Relaxed structures: amorphous SiO2/HfO2 with an oxide layer of 75% Eu and 25% P

Each slab has the added oxide between SiO2 below and HfO2 above. Learned potentials melted, quenched and relaxed it. DFT then relaxed only its middle, for up to 12 steps.

A slab (Eu6Hf24O110P2Si24), relaxed in r2SCAN:
166
Lattice="10.5 0 0 0 10.5 0 0 0 29" pbc="T T F"
O 4.976 3.59 5.034
O 7.311 4.863 5.086
O 5.118 6.359 5.094
O 6.064 8.851 5.146
O 5.819 0.955 5.235
O 8.697 2.614 5.34
O 8.28 0.032 5.367
O 0.345 1.408 5.413
O 3.318 1.573 5.512
Si 5.746 4.946 5.55
O 3.46 8.271 5.749
Si 4.845 2.131 5.786
O 9.864 5.05 5.843
Si 5.002 7.804 5.824
Si 6.719 10.214 5.771
Si 9.296 1.217 5.916
Si 8.514 4.124 5.898
Si 1.825 1.175 6.09
O 1.703 10.051 6.096
O 1.164 7.209 6.301
Si 2.095 8.552 6.576
Si 0.31 5.913 6.875
O 5.679 4.941 7.183
O 5.481 2.404 7.296
O 1.847 2.175 7.378
O 7.958 3.794 7.394
O 5.318 7.782 7.424
O 6.62 9.999 7.408
O 9.252 0.925 7.546
O 1.253 4.799 7.608
Si 6.4 3.652 7.867
O 9.771 6.56 7.901
O 2.117 8.838 8.175
Si 1.799 3.466 8.357
Si 5.643 9.071 8.357
O 8.858 8.914 8.575
O 4.357 10.012 8.675
Si 8.906 0.06 8.87
O 3.154 3.93 9.073
Si 9.116 7.416 9.056
Si 2.904 9.687 9.309
O 6.514 3.237 9.426
O 0.812 2.832 9.528
O 2.257 0.626 9.641
O 7.656 0.749 9.636
O 7.799 6.609 9.639
O 10.209 0.264 9.828
O 6.185 8.738 9.845
Si 0.884 1.294 10.146
Si 7.471 2.258 10.338
O 3.288 6.306 10.267
O 8.904 2.932 10.457
Si 3.343 4.687 10.529
O 9.837 7.357 10.566
O 2.92 8.853 10.686
Si 8.379 6.808 11.179
O 4.638 4.209 11.303
Eu 10.301 4.189 11.448
Si 3.351 7.461 11.402
O 2.085 4.282 11.515
Si 6.097 8.667 11.473
O 1.035 1.525 11.752
O 6.807 1.995 11.804
O 4.88 7.691 11.921
O 7.421 7.829 12
O 8.574 5.527 12.093
O 6.026 10.068 12.219
O 2.427 7.041 12.645
Si 6.489 0.94 13.02
Eu 3.676 3.255 13.044
O 9.988 2.891 13.147
P 0.399 1.681 13.203
O 10.273 0.41 13.648
O 5.142 1.586 13.762
Eu 6.954 5.607 13.808
O 1.624 2.088 14.045
O 7.589 0.679 14.135
O 5.045 4.595 14.068
Si 1.911 7.066 14.192
O 0.443 6.395 14.305
O 1.811 8.736 14.444
O 8.358 4.192 15.082
O 2.885 6.267 15.195
O 8.344 6.993 15.231
O 5.736 6.656 15.314
O 3.591 10.363 15.251
O 3.361 3.183 15.38
Eu 9.157 0.009 15.632
P 2.308 9.647 15.624
Hf 9.71 5.623 15.687
Hf 4.771 1.676 15.813
O 1.223 0.239 15.943
Hf 4.415 5.183 15.932
Hf 1.75 2.294 16.257
O 0.691 4.107 16.285
O 5.685 3.496 16.455
O 7.393 9.256 16.471
O 6.515 1.202 16.745
Hf 7.645 3.324 16.822
Hf 6.965 7.221 16.797
O 2.367 8.649 16.77
O 9.297 1.902 16.991
O 3.395 1.53 17.244
O 7.922 5.405 17.193
O 10.475 6.304 17.502
Si 6.592 10.245 17.512
O 5.255 6.204 17.647
O 10.008 9.278 17.692
O 5.171 9.53 17.711
O 3.226 4.472 17.826
Hf 1.254 4.817 18.131
O 1.261 2.619 18.298
Hf 1.073 8.166 18.328
O 7.733 7.725 18.725
O 7.455 0.045 18.832
O 8.141 3.436 18.762
O 2.2 6.499 18.925
Hf 9.794 2.325 19.01
O 2.179 9.493 19.213
Eu 3.601 2.498 19.281
Eu 8.705 5.799 19.294
Hf 4.143 5.911 19.263
Hf 8.906 9.326 19.389
Hf 4.086 9.463 19.42
O 0.006 4.274 19.71
O 10.049 0.591 19.876
O 4.786 0.728 19.905
O 4.901 4.203 19.917
O 4.862 7.681 19.927
O 10.236 7.739 19.882
O 3.744 2.431 21.54
O 8.995 2.427 21.539
O 3.746 5.924 21.535
O 8.994 5.929 21.535
O 3.744 9.44 21.532
O 8.992 9.439 21.531
O 1.02 2.429 21.738
O 6.27 2.425 21.729
O 1.017 5.926 21.732
O 6.268 5.922 21.736
O 1.017 9.43 21.729
O 6.266 9.425 21.732
Hf 5.151 0.676 22.021
Hf 10.401 0.679 22.023
Hf 5.151 4.172 22.026
Hf 10.403 4.175 22.027
Hf 5.157 7.674 22.022
Hf 10.404 7.679 22.019
Hf 2.488 2.427 23.126
Hf 7.734 2.423 23.122
Hf 2.489 5.926 23.118
Hf 7.739 5.923 23.12
Hf 2.488 9.431 23.116
Hf 7.739 9.427 23.118
O 3.777 0.679 23.494
O 6.584 0.676 23.547
O 9.026 0.675 23.496
O 3.779 4.178 23.498
O 9.027 4.178 23.495
O 1.342 7.678 23.541
O 3.781 7.679 23.488
O 6.592 7.674 23.547
O 9.031 7.68 23.488
O 1.335 0.676 23.55
O 1.338 4.18 23.553
O 6.587 4.171 23.551

A slab (Eu6Hf24O110P2Si24), relaxed in r2SCAN:
166
Lattice="10.5 0 0 0 10.5 0 0 0 31" pbc="T T F"
O 4.485 0.013 5.484
O 4.401 7.62 5.546
O 4.502 2.638 6.03
O 2.312 8.982 6.124
Si 3.951 9.093 6.082
O 3.802 5.15 6.226
Si 5.057 1.201 6.481
O 6.688 1.162 6.646
Si 4.222 6.594 6.827
O 2.048 3.235 6.858
Si 3.596 3.694 6.874
O 0.42 6.954 7.261
Si 1.615 8.083 7.333
O 8.996 0.065 7.533
O 10.227 4.294 7.483
O 4.698 9.013 7.546
O 5.656 6.439 7.569
O 2.917 7.122 7.742
O 8.428 6.353 7.759
Si 7.608 0.792 7.962
O 4.47 0.941 7.998
Si 0.862 3.185 7.958
Si 9.959 5.845 8
O 0.477 1.61 8.141
O 0.916 9.347 8.134
Si 10.395 0.1 8.395
O 4.059 3.789 8.422
Si 6.963 6.134 8.461
Si 5.059 10.08 8.694
O 8.03 2.126 8.833
O 6.933 4.547 8.752
O 6.671 10.283 8.861
O 1.39 3.783 9.385
O 10.226 5.842 9.588
Si 7.177 3.247 9.689
O 6.818 7.166 9.672
Si 4.197 3.034 9.898
O 5.75 2.593 9.985
O 4.484 9.388 9.985
O 10.078 10.451 9.992
O 3.508 1.613 10.364
Si 0.747 4.901 10.413
O 0.877 8.357 11.004
O 8.696 8.509 11.032
O 3.798 4.051 11.127
Si 7.422 7.561 11.094
O 7.721 3.692 11.171
O 1.784 5.904 11.155
Si 10.096 9.358 11.197
O 10.337 4.135 11.524
Si 4.722 8.889 11.495
Si 1.965 7.416 11.748
O 3.545 7.803 11.682
O 7.833 6.212 11.844
Si 3.578 0.922 11.868
O 6.188 8.279 11.892
O 2.179 0.225 12.119
O 4.699 10.289 12.286
Si 7.386 4.754 12.363
O 1.798 3.103 12.72
Si 3.385 3.588 12.655
O 9.964 9.974 12.685
O 4.053 2.119 12.892
Si 0.339 3.701 12.993
O 5.991 4.681 13.079
O 1.637 7.481 13.319
O 8.424 4.643 13.71
Eu 1.102 0.65 13.938
O 10.134 2.56 13.868
O 3.413 4.597 13.872
O 0.284 5.155 13.86
O 9.043 7.073 14.312
Eu 8.379 9.522 14.334
P 9.414 5.646 14.384
Si 2.232 7.755 14.78
O 2.289 9.376 15.048
O 7.187 0.908 15.129
Eu 5.07 5.133 15.069
O 3.615 7.016 15.245
O 9.862 0.131 15.323
Eu 8.951 2.056 15.768
O 2.139 1.43 15.928
O 9.447 5.09 15.874
O 1.176 7.158 15.879
O 4.674 2.983 16.004
O 4.907 10.036 16.306
O 7.857 9.044 16.499
Hf 5.826 1.371 16.593
O 7.16 5.522 16.779
Hf 2.987 10.197 16.805
Hf 2.902 2.979 16.97
O 7.237 2.7 17.091
O 4.107 5.34 17.228
P 8.586 5.377 17.212
Hf 2.413 6.489 17.228
O 1.515 4.556 17.414
O 3.406 8.293 17.692
Eu 5.853 8.437 17.705
Si 8.685 9.617 17.753
O 3.886 1.298 17.861
O 9.142 6.572 17.947
O 9.069 0.768 17.955
O 9.096 4.124 18.015
O 10.186 9.118 18.189
O 6.547 0.675 18.484
O 1.222 2.191 18.535
O 2.035 10.395 18.692
O 3.528 3.431 18.864
Hf 7.75 2.452 19.048
Hf 5.011 4.784 18.996
O 1.465 6.942 18.955
O 7.811 8.924 18.982
Hf 0.473 4.016 19.129
O 5.788 6.636 19.078
Hf 0.116 0.41 19.385
O 6.699 4.015 19.491
Hf 10.111 7.48 19.567
Hf 2.957 1.673 19.767
O 5.193 9.047 19.771
Eu 2.846 8.729 19.885
O 9.691 2.58 20.099
O 10.311 5.555 20.403
Hf 6.934 10.22 20.422
O 0.7 8.923 20.574
O 6.834 1.76 20.709
O 1.634 3.577 20.75
O 4.169 5.429 20.702
O 9.068 10.397 20.707
Hf 5.389 7.216 20.933
O 1.261 0.988 20.999
O 3.582 0.17 21.143
O 4.18 2.627 21.184
O 9.317 7.567 21.55
O 6.826 8.511 21.527
O 3.688 7.805 21.848
Hf 0.313 2.444 22.049
Hf 3.146 4.21 22.079
Hf 5.753 2.302 22.398
O 6.311 6.211 22.445
Hf 10.31 9.411 22.392
Hf 10.463 5.964 22.455
O 6.536 0.339 22.565
O 1.992 5.71 22.71
Hf 2.895 0.619 22.945
O 10.085 4.043 22.991
Hf 7.758 7.662 23.026
O 10.044 0.875 23.088
O 2.143 2.547 23.117
O 4.777 4.17 23.219
O 1.61 9.674 23.249
O 7.565 2.75 23.283
O 0.523 7.584 23.496
Hf 2.615 7.742 23.5
O 8.7 9.341 23.644
O 8.821 6.084 23.733
O 4.612 1.361 23.769
Hf 8.333 0.999 24.203
Hf 5.419 5.884 24.242
O 3.731 9.475 24.201
Hf 5.651 9.926 24.182
Hf 8.457 4.126 24.417
O 6.217 7.954 24.353
O 3.665 6.615 24.744
O 6.803 4.885 25.216
O 9.056 2.471 25.322
O 6.891 0.307 25.373

A slab (Eu6Hf24O110P2Si24), relaxed in r2SCAN:
166
Lattice="10.5 0 0 0 10.5 0 0 0 30" pbc="T T F"
O 0.985 2.749 5.479
O 1.237 5.369 5.606
O 4.037 5.784 5.677
O 2.299 7.861 5.831
O 2.121 0.061 5.853
O 10.129 0.573 5.854
O 9.185 4.072 6.062
Si 1.067 1.28 6.188
O 7.373 2.01 6.241
Si 0.334 4.105 6.176
O 6.572 4.59 6.165
Si 2.515 6.272 6.154
O 6.233 7.219 6.225
O 8.583 8.67 6.159
Si 5.492 5.781 6.491
Si 7.741 3.559 6.693
Si 1.964 9.177 6.728
O 6.373 9.893 6.698
Si 9.562 9.841 6.767
Si 7.108 8.425 6.857
Si 7.122 0.737 7.256
O 0.416 9.106 7.278
O 8.574 0.166 7.783
O 1.441 1.63 7.757
O 0.587 4.054 7.777
O 2.531 6.176 7.772
O 5.068 5.57 8.051
O 2.905 9.26 8.054
O 7.752 3.458 8.348
O 3.155 3.699 8.322
O 7.347 8.009 8.417
O 6.284 1.317 8.513
Si 1.657 3.068 8.494
Si 3.575 5.255 8.606
Si 7.009 2.497 9.437
O 9.349 6.866 9.599
Si 2.466 9.053 9.59
Si 8.005 7.758 9.849
O 1.135 8.144 9.858
O 1.361 2.835 10.049
O 3.459 5.492 10.185
O 2.156 10.477 10.295
O 8.223 2.015 10.433
O 5.908 3.255 10.361
O 3.673 8.342 10.394
Si 0.141 7.073 10.538
O 6.967 6.909 10.732
O 8.484 9.085 10.7
O 0.917 5.701 10.797
Si 2.416 5.509 11.419
Si 1.295 2.894 11.652
Si 8.683 2.593 11.894
Si 6.017 3.71 11.946
Si 1.758 10.486 11.875
O 10.223 3.146 12.025
O 10.059 7.562 12.033
Si 3.632 8.135 12.019
O 0.199 10.067 11.999
Si 9.405 9.1 12.067
O 7.663 3.829 12.205
O 2.282 4.082 12.171
O 5.45 5.253 12.172
Si 6.278 6.706 12.169
O 1.838 1.531 12.369
O 2.788 6.768 12.362
O 5.17 7.882 12.416
O 2.823 9.452 12.594
O 8.532 1.446 12.976
O 5.272 2.749 12.957
O 7.228 6.546 13.433
O 8.537 9.434 13.374
Si 8.457 0.378 14.203
Eu 9.291 5.866 14.204
O 0.959 4.966 14.722
Eu 5.314 5.613 14.809
Eu 5.061 1.804 14.971
O 9.773 0.52 15.121
O 7.133 0.707 15.055
O 8.756 3.976 15.225
O 4.442 7.516 15.152
O 1.841 9.159 15.623
Eu 10.459 2.674 15.704
O 9.334 7.333 15.677
O 5.827 3.605 15.792
O 3.258 5.061 15.846
O 2.889 1.814 15.905
P 1.759 5.197 16.033
O 5.003 10.215 16.197
Hf 3.575 8.755 16.323
O 6.846 5.818 16.425
Eu 10.436 9.312 16.634
O 1.3 6.455 16.793
Hf 7.553 3.832 16.945
O 8.083 9.157 16.916
O 1.192 4.109 17.008
Hf 6.694 10.491 17.164
O 0.892 1.27 17.337
P 2.425 1.405 17.288
Hf 8.141 7.125 17.33
O 9.133 2.543 17.539
O 6.504 1.952 17.666
O 2.972 0.031 17.776
O 9.053 5.314 17.814
O 3.516 7.629 17.967
O 2.901 2.334 18.417
Eu 4.956 5.592 18.442
O 6.413 7.418 18.445
O 9.951 7.687 18.353
Hf 0.404 5.593 18.55
O 6.76 4.212 18.774
O 9.761 10.409 19.012
O 2.577 5.396 19.111
O 6.393 10.206 19.065
Hf 9.894 1.917 19.287
O 0.488 3.795 19.527
Hf 6.181 2.477 19.618
Hf 2.821 7.544 19.798
O 1.555 9.185 19.835
Hf 2.939 0.207 19.869
O 4.542 3.821 19.86
Hf 6.15 8.533 20.049
Hf 2.584 3.625 20.056
Hf 9.982 8.732 20.068
O 4.14 9.153 20.133
O 8.094 1.946 20.248
O 1.301 1.515 20.35
O 0.861 6.815 20.303
O 4.519 1.381 20.385
O 4.667 6.769 20.371
O 8.114 8.057 20.447
O 2.806 5.233 21.965
O 6.315 5.238 21.961
O 9.813 5.237 21.968
O 2.808 10.481 21.963
O 6.317 10.484 21.961
O 9.818 10.484 21.957
O 2.811 2.505 22.163
O 6.313 2.509 22.153
O 9.812 2.511 22.155
O 2.821 7.758 22.16
O 6.32 7.761 22.152
O 9.823 7.759 22.16
Hf 1.06 1.391 22.446
Hf 4.563 1.393 22.448
Hf 8.065 1.393 22.442
Hf 4.57 6.644 22.447
Hf 8.069 6.644 22.448
Hf 1.07 6.642 22.453
Hf 2.812 3.976 23.548
Hf 6.315 3.978 23.542
Hf 9.812 3.977 23.548
Hf 2.821 9.227 23.549
Hf 6.322 9.226 23.543
Hf 9.823 9.229 23.544
O 1.064 0.016 23.918
O 4.566 0.018 23.917
O 8.074 0.018 23.912
O 1.064 5.266 23.925
O 4.562 5.268 23.915
O 8.061 5.27 23.92
O 1.058 2.825 23.975
O 4.566 2.829 23.973
O 8.061 2.827 23.971
O 1.074 8.074 23.98
O 4.576 8.077 23.975
O 8.069 8.077 23.973

A slab (Eu6Hf24O110P2Si24), relaxed in r2SCAN:
166
Lattice="10.5 0 0 0 10.5 0 0 0 30" pbc="T T F"
O 5.09 1.649 5.498
O 2.459 2.173 5.514
O 3.092 10.142 5.481
O 7.808 2.2 5.763
O 2.63 7.328 5.788
Si 3.602 1.123 5.984
O 6.095 4.151 6.025
O 10.441 2.784 6.078
O 9.418 0.23 6.242
Si 6.279 2.517 6.215
O 2.141 4.635 6.171
O 0.182 6.115 6.234
Si 3.26 8.761 6.331
Si 1.507 3.139 6.41
Si 9.194 1.832 6.54
Si 1.749 6.162 6.564
O 4.846 8.746 6.554
O 8.343 5.433 6.67
O 9.32 8.074 6.798
Si 6.777 5.261 7.015
O 6.265 6.781 6.97
O 7.219 9.412 7.093
Si 9.443 6.507 7.169
Si 8.832 9.543 7.194
Si 6.088 8.315 7.461
O 3.617 1.126 7.614
O 6.202 2.205 7.814
O 2.619 8.9 7.809
O 1.699 2.822 8.005
O 8.988 1.961 8.164
O 1.749 6.509 8.171
O 6.53 4.688 8.515
Si 3.077 2.262 8.641
O 4.138 3.494 8.742
O 9.324 9.931 8.693
O 9.465 6.393 8.801
Si 5.746 3.326 8.892
Si 2.61 7.685 8.883
O 5.972 8.357 9.093
O 3.969 6.852 9.197
Si 9.36 0.898 9.348
O 0.421 0.964 9.777
O 2.932 1.682 10.112
O 1.86 8.334 10.125
Si 5.043 7.651 10.214
Si 9.67 5.818 10.337
O 5.982 2.953 10.417
O 10.322 4.285 10.469
O 8.416 1.096 10.648
Si 1.608 1.179 10.805
O 8.237 5.786 11.104
O 4.175 8.726 11.126
O 0.187 6.638 11.274
O 5.889 6.838 11.29
Si 2.59 8.836 11.47
O 2.062 10.389 11.677
O 0.945 2.179 11.912
Si 10.477 3.568 11.938
Si 5.622 3.153 12
Si 8.092 1.678 12.141
Si 6.989 5.982 12.135
O 8.959 3.06 12.277
O 10.033 8.888 12.384
O 4.13 3.007 12.508
O 6.291 4.558 12.453
O 6.571 1.955 12.59
Si 0.359 7.542 12.625
O 1.981 8.013 12.7
O 0.609 4.334 13.177
Eu 0.244 0.135 13.325
O 8.583 0.666 13.292
O 7.479 6.558 13.58
O 10.488 6.871 14.021
Eu 2.713 3.364 14.089
O 3.368 5.565 14.172
O 2.075 1.077 14.418
Eu 9.305 5.278 14.657
O 9.768 2.727 14.883
O 4.517 7.795 14.948
P 3.975 6.41 15.254
O 10.434 0.109 15.545
Eu 8.133 1.044 15.475
O 5.398 5.707 15.646
Eu 6.736 7.672 15.574
Si 1.464 0.606 15.849
O 6.982 2.829 15.946
O 3.953 3.112 16.055
P 10.311 2.97 16.289
O 1.218 2.273 16.441
O 10.428 4.442 16.523
O 3.114 6.322 16.512
O 7.591 9.612 16.486
Hf 5.599 3.991 16.596
O 8.125 6.234 16.573
O 2.362 10.085 16.657
O 9.338 2.246 17.232
Eu 2.987 2.652 18.218
O 4.493 4.609 18.23
O 6.598 7.829 18.304
O 4.096 0.68 18.401
O 6.69 0.99 18.448
O 7.054 4.287 18.427
O 4.013 8.051 18.442
O 1.786 4.574 18.521
Hf 2.963 6.265 18.54
O 1.518 7.814 18.474
Hf 7.73 9.634 18.516
O 1.492 0.914 18.602
Hf 8.012 6.34 18.589
Hf 2.723 9.688 18.625
Hf 8.016 2.444 18.878
O 9.067 8.187 18.996
O 9.054 0.499 19.254
O 9.705 5.857 19.555
O 9.69 2.928 19.835
Hf 5.272 0.86 19.997
O 4.437 2.721 20.037
Hf 0.55 4.425 20.04
Hf 5.524 4.446 20.005
Hf 0.284 7.749 19.968
Hf 5.292 7.962 20.005
Hf 0.29 1.092 20.06
O 4.292 6.15 20.161
O 6.869 6.169 20.391
O 1.218 9.621 20.393
O 6.716 9.61 20.356
O 4.125 9.655 20.366
O 1.601 2.687 20.534
O 6.916 2.686 20.529
O 1.586 6.214 20.521
O 0.39 0.929 22.125
O 5.639 0.924 22.137
O 0.385 4.425 22.126
O 5.635 4.419 22.139
O 0.387 7.927 22.127
O 5.636 7.915 22.138
O 2.919 0.924 22.321
O 8.168 0.922 22.331
O 2.915 4.428 22.323
O 8.162 4.419 22.339
O 2.917 7.927 22.323
O 8.165 7.921 22.334
Hf 1.802 2.675 22.604
Hf 7.051 2.669 22.625
Hf 1.801 6.176 22.607
Hf 7.051 6.17 22.625
Hf 1.802 9.676 22.607
Hf 7.054 9.671 22.621
Hf 4.385 0.922 23.718
Hf 9.643 0.923 23.716
Hf 4.384 4.423 23.719
Hf 9.643 4.42 23.718
Hf 4.384 7.923 23.719
Hf 9.641 7.922 23.717
O 0.438 2.675 24.083
O 3.238 2.675 24.134
O 5.681 2.67 24.098
O 0.437 6.174 24.084
O 3.238 6.177 24.139
O 5.681 6.168 24.098
O 8.496 6.174 24.147
O 0.436 9.678 24.082
O 3.237 9.674 24.141
O 5.68 9.672 24.088
O 8.495 9.674 24.147
O 8.495 2.669 24.151

A slab (Eu6Hf24O110P2Si24), relaxed in r2SCAN:
166
Lattice="10.5 0 0 0 10.5 0 0 0 30" pbc="T T F"
O 4.387 8.602 5.382
O 2.157 7.042 5.522
O 7.006 9.18 5.548
O 1.742 9.541 5.601
O 4.971 0.527 5.793
O 9.665 8.575 5.81
Si 2.89 8.423 5.958
Si 5.517 9.542 6.099
O 5.868 2.868 6.237
O 10.315 5.756 6.202
O 10.125 0.453 6.33
O 2.182 4.626 6.262
O 7.888 6.806 6.306
O 8.047 4.34 6.407
Si 8.16 8.385 6.381
Si 0.329 9.527 6.42
O 3.144 2.26 6.545
Si 1.388 6 6.5
Si 4.702 1.822 6.704
O 0.4 2.81 6.721
Si 8.85 5.644 6.871
Si 1.938 3.24 7.025
Si 7.188 3.207 7.129
Si 9.874 1.693 7.302
O 8.286 2.009 7.284
O 3.113 8.473 7.575
O 5.635 9.435 7.712
O 1.496 6.551 8.031
O 8.072 8.752 7.975
O 0.643 9.047 7.958
O 4.987 1.571 8.296
O 8.966 5.626 8.494
Si 1.843 8.073 8.499
O 1.97 3.516 8.61
O 6.578 3.609 8.598
O 10.328 1.296 8.787
Si 6.776 9.222 8.839
Si 5.459 2.711 9.366
O 7.272 0.073 9.601
O 4.165 3.494 9.874
Si 2.613 3.069 10.01
O 6.176 8.29 10.027
O 2.257 8.362 9.991
O 2.193 1.482 10.124
Si 9.173 5.298 10.07
Si 0.601 1.09 10.209
O 0.232 5.545 10.404
O 8.713 3.788 10.563
O 6.011 2.063 10.723
O 0.314 10.144 10.829
Si 6.886 0.759 11.008
O 8.208 6.23 10.98
O 0.028 2.133 11.311
O 2.043 3.849 11.279
O 2.608 6.312 11.468
Si 2.679 7.909 11.483
Si 1.361 5.283 11.57
Si 5.752 8.626 11.568
Si 9.087 2.703 11.702
O 8.161 1.333 11.82
O 4.199 8.351 11.823
O 9.409 8.293 11.907
O 6.082 10.188 11.912
Si 0.144 9.309 12.222
Si 8.307 7.183 12.274
O 6.771 7.796 12.546
O 1.577 8.563 12.468
O 0.649 5.433 12.965
O 9.064 3.146 13.264
O 10.242 10.143 13.518
O 8.542 6.515 13.719
Eu 9.262 1.217 14.502
Eu 9.875 4.849 14.51
O 4.581 7.317 15.003
Eu 6.878 7.234 15.229
O 1.729 4.27 15.306
O 2.933 1.952 15.389
O 0.415 2.202 15.548
P 1.78 2.833 15.841
O 7.125 5.17 15.84
O 3.812 9.495 15.991
O 7.749 0.85 16.068
P 4.065 7.999 16.263
O 10.022 5.342 16.698
O 8.348 7.341 16.886
O 2.778 7.377 16.855
Eu 4.065 0.878 16.984
O 5.311 7.909 17.229
Si 7.536 1.84 17.308
O 8.587 3.107 17.301
O 2.024 3.025 17.384
Hf 8.13 5.344 17.417
Eu 1.586 5.442 17.353
O 5.924 2.214 17.472
O 7.884 1.301 18.832
O 7.11 6.556 18.926
O 0.718 6.832 18.934
Eu 9.146 8.156 18.91
O 3.79 1.689 19.071
O 7.191 9.296 19.146
O 0.579 9.453 19.131
O 3.851 9.525 19.052
O 0.394 1.696 19.207
O 7.333 4.056 19.214
O 0.423 4.224 19.193
O 3.822 4.21 19.194
O 3.812 6.942 19.262
Hf 5.468 2.991 19.427
Hf 5.606 8.014 19.354
Hf 9.238 2.822 19.503
Hf 2.181 8.165 19.531
Hf 2.075 2.825 19.559
Hf 7.446 0.129 20.634
O 5.743 1.402 20.612
O 9.112 6.593 20.579
Hf 0.354 0.234 20.677
Hf 3.928 0.245 20.674
Hf 7.351 5.512 20.698
Hf 0.373 5.6 20.699
Hf 3.856 5.585 20.745
O 2.164 1.366 20.943
O 9.094 1.427 20.949
O 5.653 6.668 20.95
O 2.085 6.706 21.031
O 2.125 4.138 21.143
O 5.588 4.136 21.13
O 9.142 4.124 21.122
O 5.565 9.38 21.11
O 9.14 9.419 21.074
O 2.207 9.376 21.155
O 0.387 0.036 22.788
O 3.886 0.031 22.789
O 7.38 0.034 22.792
O 0.378 5.285 22.793
O 3.879 5.285 22.794
O 7.381 5.282 22.793
O 0.379 2.76 22.986
O 3.882 2.757 22.98
O 7.377 2.757 22.984
O 0.376 8.008 22.987
O 3.88 8.006 22.99
O 7.384 8.004 22.981
Hf 2.13 3.875 23.273
Hf 5.629 3.877 23.275
Hf 9.128 3.874 23.275
Hf 2.129 9.122 23.272
Hf 5.633 9.122 23.273
Hf 9.129 9.124 23.272
Hf 0.381 1.287 24.373
Hf 3.882 1.287 24.371
Hf 7.378 1.289 24.375
Hf 0.375 6.537 24.378
Hf 3.877 6.536 24.38
Hf 7.38 6.538 24.377
O 2.127 5.241 24.748
O 5.626 5.244 24.75
O 9.127 5.244 24.748
O 2.134 10.491 24.744
O 5.633 10.494 24.746
O 9.133 10.497 24.74
O 2.134 2.433 24.796
O 5.627 2.438 24.803
O 9.127 2.437 24.802
O 2.123 7.683 24.802
O 5.632 7.685 24.8
O 9.126 7.689 24.807
